Relaxed structures from a DFT study of interstitial O at the coincidence interface of Al-terminated θ-CuAl2(001) with Ti(0001)

They can include metastable forms and reference structures, such as a clean host or a free molecule. Learned potentials proposed many of the starting structures, and made any amorphous part.

A slab (Al60Cu30OTi60, net moment 8.9 μB), relaxed in r2SCAN with the first 33 atoms held:
151
Lattice="6.0007 6.0007 0 -12.0015 6.0007 0 0 0 32.61" pbc="T T F"
Ti -7.492 8.605 13.248
Ti 0.922 6.165 13.272
Ti -0.301 1.353 13.446
Ti -3.84 4.972 13.382
Ti 3.599 5.186 13.503
Ti -0.138 8.637 13.491
Ti -2.746 9.723 13.536
Ti -0.957 4.064 13.693
Ti -9.323 6.45 13.74
Ti -4.796 7.582 13.754
Ti 1.766 3.114 14.02
Ti -6.548 5.341 14.112
Ti -2.065 6.854 14.126
Ti -3.009 1.9 14.181
Ti -5.499 10.45 14.173
Cu -2.578 4.207 15.581
Cu 0.561 7.338 15.555
Cu -8.02 9.751 15.587
Al -4.906 3.702 15.719
Cu -11.01 6.674 15.705
Al -6.831 7.6 15.739
Al 1.985 5.353 15.826
Al -0.518 2.738 15.978
Al -9.131 5.097 15.972
Al 4.624 6.164 15.962
Al -4.099 6.186 16.127
Cu -3.94 8.69 16.074
Al -1.425 8.85 16.081
Al -0.828 5.589 16.41
Cu -6.556 5.29 16.787
Al -9.556 8.259 16.788
Al -5.887 10.033 16.922
Al -3.26 1.994 16.977
O -5.413 4.675 5.661
Ti -4.233 3.432 6.513
Ti -7.044 4.192 6.532
Ti 1.311 1.786 6.675
Ti 0.541 4.649 6.667
Ti 5.437 5.862 6.7
Ti 2.518 6.606 6.66
Ti -3.011 8.248 6.713
Ti -5.9 9.003 6.74
Ti -2.278 5.344 6.775
Ti -7.884 7.089 6.753
Ti -4.979 6.136 6.865
Ti -1.336 2.517 6.987
Ti -9.77 4.945 6.979
Ti 3.432 3.736 7.122
Ti -0.171 7.331 7.133
Ti -3.265 2.225 8.904
Ti -5.823 3.267 8.908
Ti 1.52 3.358 8.935
Ti 3.816 5.674 8.91
Ti -6.84 5.787 8.898
Ti -4.632 8.013 8.938
Ti -1.029 4.418 8.958
Ti -9.438 6.822 8.957
Ti -2.105 6.972 8.986
Ti -5.64 10.599 8.971
Ti -2.511 9.676 9.13
Ti -0.113 1.283 9.243
Ti -3.734 4.872 9.216
Ti 1.142 6.018 9.166
Ti -7.278 8.453 9.259
Ti -0.296 7.465 10.991
Ti 3.279 3.906 11.055
Ti -5.096 6.287 11.235
Ti -1.531 2.682 11.266
Ti -9.883 5.046 11.253
Ti -6.762 4.149 11.407
Ti 2.895 6.596 11.373
Ti -4.208 3.058 11.486
Ti 0.656 4.224 11.458
Ti -1.871 5.363 11.469
Ti 5.449 5.452 11.505
Ti -7.74 6.636 11.46
Ti -10.279 7.715 11.485
Ti -5.471 8.97 11.465
Ti -2.948 7.882 11.576
Cu 3.398 4.487 17.821
Cu -5.543 7.425 17.824
Cu 0.266 1.408 17.89
Cu -2.715 4.455 17.905
Cu 0.333 7.376 17.902
Cu -2.448 10.141 17.983
Al -9.604 6.312 18.861
Al -7.691 8.317 18.951
Al -1.66 2.409 19.135
Al -4.707 3.424 19.105
Al 1.292 3.475 19.063
Al -3.661 6.418 19.105
Al 2.392 6.407 19.147
Al -4.551 9.359 19.105
Al -6.598 5.391 19.228
Al -0.645 5.373 19.163
Al -1.684 8.232 19.22
Al -6.547 11.336 19.164
Cu 3.378 4.374 20.234
Cu 0.384 1.389 20.256
Cu -8.647 4.409 20.324
Cu -2.673 4.399 20.296
Cu -5.668 7.442 20.277
Cu 0.377 7.393 20.309
Al -9.616 8.375 21.445
Al -3.598 2.357 21.491
Al -6.6 3.445 21.512
Al -0.606 3.459 21.48
Al 1.303 5.345 21.485
Al -10.674 5.37 21.466
Al -4.713 5.375 21.483
Al -1.692 6.447 21.504
Al 4.312 6.445 21.463
Al -7.714 6.472 21.502
Al -3.604 8.347 21.523
Al -6.611 9.447 21.463
Cu 0.348 1.404 22.658
Cu -8.652 4.405 22.708
Cu -2.663 4.414 22.687
Cu 3.352 4.413 22.66
Cu -5.659 7.416 22.694
Cu 0.355 7.403 22.711
Al -1.709 2.35 23.833
Al 1.306 3.451 23.832
Al -7.712 8.369 23.85
Al -6.6 11.352 23.832
Al -4.711 3.465 23.863
Al -6.603 5.369 23.868
Al -0.596 5.35 23.86
Al -9.603 6.466 23.851
Al -3.6 6.474 23.857
Al 2.404 6.452 23.854
Al -1.697 8.359 23.883
Al -4.708 9.466 23.868
Cu 0.348 1.405 25.114
Cu -2.655 4.409 25.133
Cu 3.346 4.41 25.132
Cu -8.656 4.41 25.166
Cu -5.661 7.422 25.155
Cu 0.354 7.405 25.168
Al -3.547 2.316 26.078
Al -6.551 3.513 26.1
Al -0.583 3.47 26.078
Al 1.257 5.297 26.08
Al -4.722 5.352 26.1
Al -7.754 6.512 26.092
Al -1.732 6.476 26.104
Al 4.284 6.479 26.08
Al -9.597 8.346 26.1
Al -3.568 8.315 26.099
Al -6.581 9.51 26.092
Al -4.74 11.337 26.091

A slab (Al60Cu30OTi60, net moment 6.5 μB), relaxed in r2SCAN with the first 33 atoms held:
151
Lattice="6.0007 6.0007 0 -12.0015 6.0007 0 0 0 32.61" pbc="T T F"
Ti -7.492 8.605 13.248
Ti 0.922 6.165 13.272
Ti -0.301 1.353 13.446
Ti -3.84 4.972 13.382
Ti 3.599 5.186 13.503
Ti -0.138 8.637 13.491
Ti -2.746 9.723 13.536
Ti -0.957 4.064 13.693
Ti -9.323 6.45 13.74
Ti -4.796 7.582 13.754
Ti 1.766 3.114 14.02
Ti -6.548 5.341 14.112
Ti -2.065 6.854 14.126
Ti -3.009 1.9 14.181
Ti -5.499 10.45 14.173
Cu -2.578 4.207 15.581
Cu 0.561 7.338 15.555
Cu -8.02 9.751 15.587
Al -4.906 3.702 15.719
Cu -11.01 6.674 15.705
Al -6.831 7.6 15.739
Al 1.985 5.353 15.826
Al -0.518 2.738 15.978
Al -9.131 5.097 15.972
Al 4.624 6.164 15.962
Al -4.099 6.186 16.127
Cu -3.94 8.69 16.074
Al -1.425 8.85 16.081
Al -0.828 5.589 16.41
Cu -6.556 5.29 16.787
Al -9.556 8.259 16.788
Al -5.887 10.033 16.922
Al -3.26 1.994 16.977
O 1.29 7.785 5.7
Ti 2.546 6.613 6.513
Ti 1.351 1.785 6.639
Ti -4.235 3.413 6.604
Ti -7.135 4.272 6.734
Ti 0.602 4.608 6.725
Ti -2.273 5.377 6.69
Ti 5.489 5.93 6.736
Ti -7.762 7.103 6.748
Ti -3.026 8.267 6.731
Ti -5.926 9.104 6.723
Ti -0.181 7.356 6.903
Ti -9.748 4.905 7.036
Ti -1.309 2.535 7.052
Ti 3.429 3.708 7.081
Ti -4.977 6.139 7.105
Ti -3.256 2.208 8.933
Ti -5.823 3.251 8.884
Ti -1.026 4.445 8.949
Ti 3.813 5.668 8.868
Ti -9.429 6.817 8.927
Ti -2.104 6.972 8.942
Ti -4.641 8.05 8.95
Ti 1.528 3.345 8.953
Ti -6.876 5.772 9.001
Ti -5.645 10.603 9.004
Ti 1.144 6.051 9.069
Ti -2.527 9.652 9.233
Ti -0.099 1.278 9.271
Ti -3.694 4.846 9.254
Ti -7.28 8.446 9.256
Ti -0.285 7.451 10.985
Ti 3.291 3.91 11.054
Ti -5.094 6.299 11.208
Ti -1.522 2.692 11.251
Ti -9.89 5.063 11.268
Ti 2.887 6.588 11.349
Ti -6.741 4.144 11.439
Ti 1.726 1.727 11.476
Ti -4.202 3.048 11.487
Ti 0.667 4.243 11.455
Ti -1.856 5.363 11.464
Ti 5.443 5.452 11.516
Ti -7.737 6.633 11.486
Ti -5.466 8.974 11.469
Ti -2.941 7.862 11.582
Cu 3.398 4.488 17.821
Cu -5.543 7.425 17.824
Cu 0.266 1.408 17.89
Cu -2.715 4.456 17.905
Cu 0.333 7.377 17.901
Cu -2.448 10.141 17.983
Al -9.604 6.313 18.861
Al -7.691 8.318 18.951
Al -1.66 2.41 19.135
Al -4.707 3.425 19.105
Al 1.292 3.476 19.062
Al -3.661 6.419 19.105
Al 2.391 6.408 19.147
Al -4.551 9.359 19.105
Al -6.597 5.391 19.228
Al -0.645 5.374 19.163
Al -1.684 8.232 19.22
Al -6.547 11.336 19.164
Cu 3.378 4.375 20.234
Cu 0.384 1.389 20.256
Cu -8.647 4.409 20.324
Cu -2.673 4.399 20.296
Cu -5.668 7.442 20.277
Cu 0.377 7.394 20.309
Al -9.617 8.376 21.445
Al -3.599 2.358 21.491
Al -6.6 3.446 21.512
Al -0.606 3.46 21.48
Al 1.302 5.346 21.485
Al -10.675 5.37 21.466
Al -4.714 5.376 21.483
Al -1.692 6.448 21.504
Al 4.312 6.445 21.463
Al -7.714 6.472 21.502
Al -3.604 8.348 21.523
Al -6.611 9.448 21.462
Cu 0.347 1.404 22.658
Cu -8.652 4.406 22.708
Cu -2.663 4.415 22.687
Cu 3.351 4.413 22.66
Cu -5.659 7.417 22.694
Cu 0.355 7.404 22.711
Al -1.71 2.351 23.833
Al 1.306 3.451 23.832
Al -7.712 8.369 23.85
Al -6.6 11.353 23.832
Al -4.711 3.466 23.863
Al -6.603 5.37 23.868
Al -0.597 5.351 23.86
Al -9.604 6.466 23.851
Al -3.6 6.474 23.857
Al 2.404 6.452 23.854
Al -1.697 8.359 23.884
Al -4.709 9.467 23.868
Cu 0.348 1.405 25.114
Cu -2.655 4.409 25.133
Cu 3.345 4.41 25.131
Cu -8.656 4.411 25.166
Cu -5.661 7.423 25.155
Cu 0.354 7.406 25.168
Al -3.546 2.316 26.078
Al -6.551 3.514 26.1
Al -0.584 3.47 26.078
Al 1.256 5.298 26.08
Al -4.721 5.353 26.1
Al -7.754 6.513 26.092
Al -1.732 6.476 26.104
Al 4.284 6.48 26.08
Al -9.597 8.346 26.1
Al -3.568 8.315 26.099
Al -6.582 9.51 26.092
Al -4.741 11.338 26.091

A slab (Al60Cu30OTi60, net moment 4.1 μB), relaxed in r2SCAN with the first 33 atoms held:
151
Lattice="6.0007 6.0007 0 -12.0015 6.0007 0 0 0 32.61" pbc="T T F"
Ti -7.492 8.605 13.248
Ti 0.922 6.165 13.272
Ti -0.301 1.353 13.446
Ti -3.84 4.972 13.382
Ti 3.599 5.186 13.503
Ti -0.138 8.637 13.491
Ti -2.746 9.723 13.536
Ti -0.957 4.064 13.693
Ti -9.323 6.45 13.74
Ti -4.796 7.582 13.754
Ti 1.766 3.114 14.02
Ti -6.548 5.341 14.112
Ti -2.065 6.854 14.126
Ti -3.009 1.9 14.181
Ti -5.499 10.45 14.173
Cu -2.578 4.207 15.581
Cu 0.561 7.338 15.555
Cu -8.02 9.751 15.587
Al -4.906 3.702 15.719
Cu -11.01 6.674 15.705
Al -6.831 7.6 15.739
Al 1.985 5.353 15.826
Al -0.518 2.738 15.978
Al -9.131 5.097 15.972
Al 4.624 6.164 15.962
Al -4.099 6.186 16.127
Cu -3.94 8.69 16.074
Al -1.425 8.85 16.081
Al -0.828 5.589 16.41
Cu -6.556 5.29 16.787
Al -9.556 8.259 16.788
Al -5.887 10.033 16.922
Al -3.26 1.994 16.977
Ti -6.761 4.399 6.418
Ti 5.34 5.573 6.448
O -1.576 4.068 6.534
Ti -2.258 5.95 6.475
Ti 0.403 4.613 6.58
Ti -7.912 7.079 6.645
Ti 2.474 6.567 6.7
Ti -5.791 8.85 6.662
Ti 1.247 1.483 6.801
Ti -2.729 8.588 6.838
Ti -3.646 3.637 6.902
Ti -1.251 2.162 7.062
Ti 3.398 3.663 7.096
Ti -9.573 4.987 7.136
Ti -0.119 7.34 7.133
Ti -4.845 6.124 7.2
Ti 1.401 3.323 8.847
Ti -5.765 3.36 8.824
Ti -1.189 4.408 8.797
Ti 3.84 5.649 8.881
Ti -6.844 5.837 8.946
Ti -5.614 10.621 8.89
Ti -3.296 2.13 9.008
Ti -9.335 6.908 9.044
Ti -2.087 7.006 9.047
Ti -4.5 8.14 8.985
Ti 1.099 5.924 9.145
Ti -7.165 8.469 9.238
Ti -0.035 1.193 9.377
Ti -2.403 9.698 9.351
Ti -3.697 4.855 9.462
Ti -0.235 7.526 10.945
Ti 3.258 3.883 10.99
Ti -1.517 2.705 11.211
Ti -9.9 5.105 11.229
Ti -5.077 6.374 11.208
Ti -6.65 4.189 11.444
Ti 0.658 4.202 11.441
Ti 2.913 6.559 11.378
Ti -1.793 5.389 11.475
Ti -7.719 6.645 11.487
Ti -10.249 7.736 11.541
Ti -5.423 9.007 11.493
Ti -6.571 11.414 11.496
Ti -4.156 3.003 11.591
Ti -2.897 7.873 11.621
Cu 3.398 4.488 17.821
Cu -5.543 7.426 17.825
Cu 0.266 1.409 17.89
Cu -2.715 4.456 17.905
Cu 0.331 7.378 17.902
Cu -2.447 10.142 17.983
Al -9.604 6.313 18.861
Al -7.691 8.318 18.951
Al -1.661 2.41 19.135
Al -4.706 3.425 19.103
Al 1.292 3.477 19.062
Al -3.662 6.419 19.105
Al 2.39 6.408 19.146
Al -4.551 9.36 19.105
Al -6.597 5.392 19.228
Al -0.645 5.374 19.163
Al -1.685 8.233 19.221
Al -6.547 11.337 19.164
Cu 3.378 4.376 20.234
Cu 0.384 1.39 20.256
Cu -8.647 4.41 20.325
Cu -2.673 4.4 20.297
Cu -5.667 7.443 20.278
Cu 0.376 7.395 20.309
Al -9.617 8.377 21.445
Al -3.599 2.359 21.491
Al -6.6 3.446 21.512
Al -0.606 3.46 21.48
Al 1.302 5.346 21.486
Al -10.674 5.371 21.467
Al -4.713 5.377 21.484
Al -1.692 6.448 21.505
Al 4.312 6.446 21.463
Al -7.714 6.473 21.502
Al -3.604 8.348 21.523
Al -6.611 9.449 21.463
Cu 0.347 1.405 22.658
Cu -8.652 4.407 22.709
Cu -2.663 4.415 22.687
Cu 3.351 4.414 22.66
Cu -5.659 7.417 22.695
Cu 0.355 7.405 22.711
Al -1.71 2.352 23.833
Al 1.306 3.452 23.832
Al -7.712 8.37 23.85
Al -6.6 11.354 23.832
Al -4.711 3.467 23.863
Al -6.603 5.371 23.869
Al -0.597 5.352 23.861
Al -9.603 6.468 23.852
Al -3.6 6.475 23.857
Al 2.404 6.453 23.854
Al -1.697 8.36 23.884
Al -4.709 9.467 23.868
Cu 0.348 1.406 25.114
Cu -2.655 4.41 25.134
Cu 3.345 4.411 25.131
Cu -8.656 4.412 25.167
Cu -5.661 7.424 25.155
Cu 0.354 7.407 25.168
Al -3.546 2.317 26.079
Al -6.55 3.515 26.101
Al -0.583 3.471 26.078
Al 1.257 5.299 26.081
Al -4.721 5.354 26.101
Al -7.755 6.514 26.092
Al -1.733 6.478 26.105
Al 4.284 6.48 26.08
Al -9.598 8.348 26.101
Al -3.568 8.316 26.1
Al -6.582 9.511 26.093
Al -4.741 11.338 26.091

A slab (Al60Cu30OTi60, net moment 6.5 μB), relaxed in r2SCAN with the first 33 atoms held:
151
Lattice="6.0007 6.0007 0 -12.0015 6.0007 0 0 0 32.61" pbc="T T F"
Ti -7.492 8.605 13.248
Ti 0.922 6.165 13.272
Ti -0.301 1.353 13.446
Ti -3.84 4.972 13.382
Ti 3.599 5.186 13.503
Ti -0.138 8.637 13.491
Ti -2.746 9.723 13.536
Ti -0.957 4.064 13.693
Ti -9.323 6.45 13.74
Ti -4.796 7.582 13.754
Ti 1.766 3.114 14.02
Ti -6.548 5.341 14.112
Ti -2.065 6.854 14.126
Ti -3.009 1.9 14.181
Ti -5.499 10.45 14.173
Cu -2.578 4.207 15.581
Cu 0.561 7.338 15.555
Cu -8.02 9.751 15.587
Al -4.906 3.702 15.719
Cu -11.01 6.674 15.705
Al -6.831 7.6 15.739
Al 1.985 5.353 15.826
Al -0.518 2.738 15.978
Al -9.131 5.097 15.972
Al 4.624 6.164 15.962
Al -4.099 6.186 16.127
Cu -3.94 8.69 16.074
Al -1.425 8.85 16.081
Al -0.828 5.589 16.41
Cu -6.556 5.29 16.787
Al -9.556 8.259 16.788
Al -5.887 10.033 16.922
Al -3.26 1.994 16.977
Ti -2.148 5.582 6.496
Ti -7.035 4.198 6.625
Ti 2.477 6.782 6.649
Ti 1.298 1.802 6.702
Ti 0.709 4.711 6.695
Ti 5.411 5.876 6.683
Ti -7.882 7.08 6.691
Ti -3.023 8.301 6.705
Ti -5.913 8.977 6.737
Ti -3.988 3.598 6.791
Ti -1.341 2.506 7.037
Ti -9.729 4.929 7.02
Ti 3.449 3.721 7.108
Ti -0.162 7.315 7.094
Ti -4.89 6.175 7.16
Ti -5.763 3.296 8.896
Ti -1.037 4.471 8.862
Ti 3.781 5.666 8.858
Ti -6.855 5.792 8.935
Ti -3.252 2.195 9.022
Ti 1.502 3.342 8.954
Ti -9.432 6.828 8.95
Ti -2.108 6.993 8.964
Ti -4.588 8.093 8.998
Ti -5.669 10.605 8.95
Ti 1.139 6.02 9.185
Ti -2.456 9.677 9.191
Ti -0.116 1.258 9.263
Ti -7.256 8.429 9.251
Ti -3.658 4.855 9.35
Ti 3.292 3.898 11.038
Ti -0.284 7.498 10.979
Ti -1.502 2.715 11.234
Ti -9.888 5.05 11.232
Ti -5.097 6.324 11.203
Ti -6.716 4.166 11.437
Ti 2.921 6.586 11.38
Ti 0.68 4.221 11.47
Ti -1.818 5.381 11.461
Ti -7.74 6.628 11.467
Ti -10.269 7.713 11.487
Ti -5.463 8.985 11.486
Ti -6.55 11.444 11.508
Ti -4.184 3.031 11.552
Ti -2.936 7.878 11.588
Cu 3.402 4.485 17.823
Cu -5.55 7.433 17.83
Cu 0.267 1.407 17.883
Cu -2.723 4.464 17.898
Cu 0.328 7.39 17.901
Cu -2.446 10.141 17.991
Al -9.603 6.304 18.857
Al -7.698 8.314 18.972
Al -1.657 2.412 19.124
Al -4.713 3.433 19.112
Al 1.301 3.48 19.06
Al -3.672 6.423 19.103
Al 2.387 6.407 19.148
Al -4.548 9.362 19.114
Al -6.607 5.407 19.233
Al -0.635 5.378 19.158
Al -1.686 8.235 19.234
Al -6.548 11.335 19.166
Cu 0.395 1.389 20.24
Cu 3.383 4.379 20.244
Cu -8.641 4.41 20.343
Cu -2.67 4.407 20.279
Cu -5.667 7.449 20.299
Cu 0.38 7.398 20.315
Al -9.594 8.378 21.44
Al -3.595 2.354 21.481
Al -6.598 3.44 21.53
Al -0.594 3.468 21.456
Al -10.669 5.362 21.465
Al -4.723 5.38 21.481
Al 1.324 5.364 21.509
Al 4.308 6.448 21.461
Al -7.707 6.466 21.53
Al -1.686 6.466 21.499
Al -3.61 8.354 21.547
Al -6.619 9.448 21.489
Cu 0.361 1.407 22.618
Cu -2.661 4.428 22.645
Cu -8.646 4.398 22.737
Cu 3.35 4.421 22.693
Cu -5.663 7.422 22.73
Cu 0.367 7.396 22.737
Al -1.711 2.347 23.773
Al 1.302 3.444 23.798
Al -4.718 3.472 23.811
Al -0.598 5.333 23.822
Al -9.589 6.477 23.834
Al -3.589 6.482 23.849
Al -6.59 11.351 23.793
Al -6.61 5.383 23.91
Al 2.405 6.448 23.923
Al -1.666 8.348 23.913
Al -7.712 8.398 23.895
Al -4.69 9.461 23.916
Cu 0.334 1.408 25.035
Cu -2.662 4.393 25.051
Cu -8.637 4.399 25.212
Cu 3.294 4.443 25.215
Cu 0.391 7.339 25.233
Cu -5.663 7.436 25.212
Al -3.644 2.44 26.117
Al 2.317 2.356 26.122
Al -6.496 3.495 26.115
Al 0.996 5.026 26.068
Al -10.709 5.41 26.104
Al -4.675 5.352 26.101
Al -1.698 6.368 26.128
Al 4.399 6.406 26.114
Al -7.807 6.557 26.1
Al -3.498 8.247 26.104
Al -6.562 9.582 26.104
Al -0.93 3.135 26.297
O -2.191 1.856 27.055

A slab (Al60Cu30OTi60, net moment 6.4 μB), relaxed in r2SCAN with the first 33 atoms held:
151
Lattice="6.0007 6.0007 0 -12.0015 6.0007 0 0 0 32.61" pbc="T T F"
Ti -7.492 8.605 13.248
Ti 0.922 6.165 13.272
Ti -0.301 1.353 13.446
Ti -3.84 4.972 13.382
Ti 3.599 5.186 13.503
Ti -0.138 8.637 13.491
Ti -2.746 9.723 13.536
Ti -0.957 4.064 13.693
Ti -9.323 6.45 13.74
Ti -4.796 7.582 13.754
Ti 1.766 3.114 14.02
Ti -6.548 5.341 14.112
Ti -2.065 6.854 14.126
Ti -3.009 1.9 14.181
Ti -5.499 10.45 14.173
Cu -2.578 4.207 15.581
Cu 0.561 7.338 15.555
Cu -8.02 9.751 15.587
Al -4.906 3.702 15.719
Cu -11.01 6.674 15.705
Al -6.831 7.6 15.739
Al 1.985 5.353 15.826
Al -0.518 2.738 15.978
Al -9.131 5.097 15.972
Al 4.624 6.164 15.962
Al -4.099 6.186 16.127
Cu -3.94 8.69 16.074
Al -1.425 8.85 16.081
Al -0.828 5.589 16.41
Cu -6.556 5.29 16.787
Al -9.556 8.259 16.788
Al -5.887 10.033 16.922
Al -3.26 1.994 16.977
Ti -2.15 5.579 6.502
Ti -7.035 4.197 6.622
Ti 2.477 6.781 6.649
Ti 1.299 1.804 6.7
Ti 0.708 4.709 6.694
Ti 5.413 5.876 6.679
Ti -7.881 7.084 6.689
Ti -3.024 8.298 6.704
Ti -5.909 8.975 6.737
Ti -3.986 3.597 6.788
Ti -1.34 2.507 7.041
Ti -9.728 4.928 7.021
Ti 3.452 3.724 7.111
Ti -0.161 7.315 7.094
Ti -4.892 6.175 7.163
Ti -5.761 3.299 8.895
Ti -1.033 4.472 8.864
Ti 3.784 5.671 8.858
Ti -6.858 5.791 8.934
Ti -9.431 6.828 8.948
Ti -5.67 10.604 8.949
Ti -3.253 2.196 9.022
Ti 1.504 3.342 8.954
Ti -2.107 6.993 8.965
Ti -4.586 8.093 9
Ti 1.142 6.02 9.184
Ti -2.453 9.675 9.189
Ti -0.111 1.257 9.262
Ti -3.654 4.854 9.349
Ti -7.254 8.428 9.251
Ti 3.295 3.899 11.036
Ti -0.282 7.498 10.977
Ti -1.498 2.715 11.229
Ti -9.885 5.051 11.227
Ti -5.095 6.323 11.202
Ti -6.716 4.165 11.437
Ti 2.923 6.587 11.382
Ti 0.683 4.221 11.471
Ti -1.817 5.38 11.46
Ti -7.738 6.628 11.469
Ti -10.268 7.714 11.485
Ti -5.463 8.985 11.487
Ti -6.547 11.446 11.509
Ti -4.183 3.032 11.552
Ti -2.935 7.878 11.586
Cu 3.386 4.495 17.809
Cu -5.545 7.429 17.827
Cu 0.257 1.412 17.878
Cu -2.743 4.467 17.907
Cu 0.309 7.405 17.904
Cu -2.454 10.139 17.986
Al -9.608 6.315 18.859
Al -7.694 8.32 18.946
Al 1.27 3.492 19.042
Al -1.673 2.428 19.129
Al -4.725 3.44 19.116
Al -3.673 6.426 19.121
Al 2.37 6.418 19.142
Al -4.558 9.358 19.114
Al -6.555 11.34 19.146
Al -6.615 5.408 19.229
Al -0.675 5.397 19.172
Al -1.701 8.238 19.246
Cu 0.368 1.396 20.23
Cu 3.368 4.384 20.21
Cu -8.65 4.407 20.336
Cu -2.693 4.409 20.312
Cu -5.672 7.442 20.29
Cu 0.363 7.409 20.326
Al -10.683 5.372 21.442
Al 4.289 6.46 21.425
Al -9.625 8.375 21.404
Al -6.619 9.45 21.442
Al -3.628 2.38 21.516
Al -6.614 3.457 21.543
Al -0.622 3.478 21.473
Al -4.731 5.386 21.511
Al 1.277 5.354 21.478
Al -7.717 6.469 21.517
Al -1.702 6.45 21.538
Al -3.616 8.351 21.551
Cu 0.327 1.405 22.61
Cu 3.339 4.425 22.616
Cu -8.67 4.419 22.729
Cu -2.68 4.432 22.72
Cu -5.68 7.424 22.719
Cu 0.329 7.414 22.743
Al -1.727 2.361 23.788
Al 1.298 3.446 23.775
Al -9.637 6.493 23.804
Al 2.39 6.465 23.81
Al -7.745 8.391 23.805
Al -6.609 11.348 23.781
Al -4.732 3.478 23.899
Al -0.592 5.335 23.889
Al -3.633 6.487 23.893
Al -1.722 8.381 23.916
Al -4.723 9.471 23.875
Al -6.644 5.402 23.951
Cu 0.319 1.406 25.032
Cu 3.325 4.418 25.058
Cu -2.64 4.42 25.195
Cu -8.676 4.476 25.204
Cu -5.734 7.435 25.202
Cu 0.329 7.381 25.223
Al 4.299 6.447 26.049
Al -3.54 2.292 26.085
Al -0.68 3.338 26.116
Al -6.574 3.518 26.138
Al -4.744 5.357 26.137
Al 1.342 5.367 26.098
Al -1.816 6.552 26.112
Al -8.039 6.785 26.055
Al -3.642 8.386 26.139
Al -6.625 9.547 26.078
Al -4.777 11.381 26.079
Al 2.052 2.663 26.303
O 0.769 3.923 27.056

A slab (Al60Cu30OTi60, net moment 7.8 μB), relaxed in r2SCAN with the first 33 atoms held:
151
Lattice="6.0007 6.0007 0 -12.0015 6.0007 0 0 0 32.61" pbc="T T F"
Ti -7.492 8.605 13.248
Ti 0.922 6.165 13.272
Ti -0.301 1.353 13.446
Ti -3.84 4.972 13.382
Ti 3.599 5.186 13.503
Ti -0.138 8.637 13.491
Ti -2.746 9.723 13.536
Ti -0.957 4.064 13.693
Ti -9.323 6.45 13.74
Ti -4.796 7.582 13.754
Ti 1.766 3.114 14.02
Ti -6.548 5.341 14.112
Ti -2.065 6.854 14.126
Ti -3.009 1.9 14.181
Ti -5.499 10.45 14.173
Cu -2.578 4.207 15.581
Cu 0.561 7.338 15.555
Cu -8.02 9.751 15.587
Al -4.906 3.702 15.719
Cu -11.01 6.674 15.705
Al -6.831 7.6 15.739
Al 1.985 5.353 15.826
Al -0.518 2.738 15.978
Al -9.131 5.097 15.972
Al 4.624 6.164 15.962
Al -4.099 6.186 16.127
Cu -3.94 8.69 16.074
Al -1.425 8.85 16.081
Al -0.828 5.589 16.41
Cu -6.556 5.29 16.787
Al -9.556 8.259 16.788
Al -5.887 10.033 16.922
Al -3.26 1.994 16.977
O 1.297 7.799 5.693
Ti 2.538 6.618 6.515
Ti -4.22 3.418 6.606
Ti 1.343 1.781 6.662
Ti -7.122 4.265 6.726
Ti 0.597 4.607 6.719
Ti -2.255 5.382 6.677
Ti 5.448 5.908 6.719
Ti -7.789 7.093 6.743
Ti -3.013 8.261 6.733
Ti -5.899 9.062 6.717
Ti -0.179 7.364 6.885
Ti -1.306 2.524 7.034
Ti -9.746 4.903 7.011
Ti 3.428 3.72 7.095
Ti -4.978 6.151 7.123
Ti -3.252 2.211 8.929
Ti -5.821 3.249 8.882
Ti -1.035 4.433 8.94
Ti 3.806 5.665 8.876
Ti -9.433 6.81 8.933
Ti -2.09 6.975 8.94
Ti 1.527 3.345 8.953
Ti -6.876 5.774 8.999
Ti -4.625 8.055 8.972
Ti -5.645 10.609 8.979
Ti 1.134 6.054 9.06
Ti -3.698 4.856 9.248
Ti -7.274 8.442 9.247
Ti -2.523 9.66 9.221
Ti -0.108 1.279 9.267
Ti -0.283 7.451 10.989
Ti 3.29 3.905 11.051
Ti -5.096 6.301 11.207
Ti -1.523 2.689 11.259
Ti -9.894 5.057 11.27
Ti 2.881 6.587 11.348
Ti -6.744 4.145 11.438
Ti 1.722 1.724 11.478
Ti -4.203 3.053 11.483
Ti 0.666 4.244 11.452
Ti -1.86 5.362 11.46
Ti 5.44 5.453 11.509
Ti -7.742 6.634 11.483
Ti -5.469 8.976 11.472
Ti -2.942 7.866 11.58
Cu 3.398 4.488 17.821
Cu -5.543 7.426 17.824
Cu 0.266 1.409 17.89
Cu -2.716 4.456 17.905
Cu 0.332 7.377 17.901
Cu -2.449 10.141 17.983
Al -9.605 6.313 18.861
Al -7.692 8.318 18.951
Al -1.661 2.41 19.135
Al -4.708 3.425 19.104
Al 1.291 3.476 19.062
Al -3.662 6.419 19.105
Al 2.391 6.408 19.146
Al -4.552 9.36 19.105
Al -6.599 5.392 19.227
Al -0.645 5.374 19.163
Al -1.685 8.232 19.22
Al -6.548 11.337 19.163
Cu 3.378 4.375 20.234
Cu 0.384 1.389 20.256
Cu -8.647 4.41 20.324
Cu -2.674 4.4 20.296
Cu -5.668 7.443 20.278
Cu 0.376 7.394 20.309
Al -9.617 8.376 21.445
Al -3.599 2.358 21.49
Al -6.601 3.446 21.511
Al -0.607 3.46 21.48
Al 1.302 5.346 21.485
Al -10.675 5.371 21.466
Al -4.714 5.376 21.483
Al -1.693 6.448 21.504
Al 4.311 6.445 21.463
Al -7.715 6.473 21.502
Al -3.605 8.348 21.523
Al -6.612 9.448 21.462
Cu 0.347 1.405 22.657
Cu -8.653 4.406 22.708
Cu -2.663 4.415 22.687
Cu 3.351 4.414 22.659
Cu -5.66 7.417 22.694
Cu 0.354 7.404 22.71
Al -1.71 2.352 23.832
Al 1.305 3.451 23.832
Al -7.713 8.37 23.85
Al -6.6 11.353 23.832
Al -4.712 3.466 23.863
Al -6.604 5.37 23.868
Al -0.597 5.351 23.859
Al -9.604 6.467 23.851
Al -3.6 6.475 23.857
Al 2.403 6.453 23.853
Al -1.697 8.36 23.883
Al -4.709 9.467 23.868
Cu 0.348 1.406 25.114
Cu -2.656 4.41 25.133
Cu 3.345 4.411 25.131
Cu -8.657 4.411 25.166
Cu -5.662 7.424 25.155
Cu 0.354 7.407 25.167
Al -3.547 2.317 26.078
Al -6.552 3.514 26.1
Al -0.584 3.471 26.078
Al 1.256 5.298 26.08
Al -4.722 5.353 26.099
Al -7.755 6.513 26.092
Al -1.732 6.476 26.104
Al 4.283 6.48 26.079
Al -9.597 8.347 26.1
Al -3.568 8.315 26.099
Al -6.582 9.512 26.092
Al -4.741 11.338 26.091
